Relaxed crystal structures

Al4BiAs3 (P-43m), relaxed in r2SCAN+rVV10:
{"group": "P-43m", "cell": {"a": 5.829}, "sites": [["Al", "4e", 0.2618, 0.2618, 0.2618], ["Bi", "1a", 0, 0, 0], ["As", "3c", 0, 0.5, 0.5]]}

Ga4BiSb3 (P-43m), relaxed in r2SCAN+rVV10:
{"group": "P-43m", "cell": {"a": 6.157}, "sites": [["Ga", "4e", 0.2536, 0.2536, 0.2536], ["Bi", "1a", 0, 0, 0], ["Sb", "3c", 0, 0.5, 0.5]]}

Ga4BiSb3 (P-43m), relaxed in PBEsol:
{"group": "P-43m", "cell": {"a": 6.164}, "sites": [["Ga", "4e", 0.2537, 0.2537, 0.2537], ["Bi", "1a", 0, 0, 0], ["Sb", "3c", 0, 0.5, 0.5]]}

In4BiSb3 (P-43m), relaxed in r2SCAN+rVV10:
{"group": "P-43m", "cell": {"a": 6.569}, "sites": [["In", "4e", 0.2532, 0.2532, 0.2532], ["Bi", "1a", 0, 0, 0], ["Sb", "3c", 0, 0.5, 0.5]]}
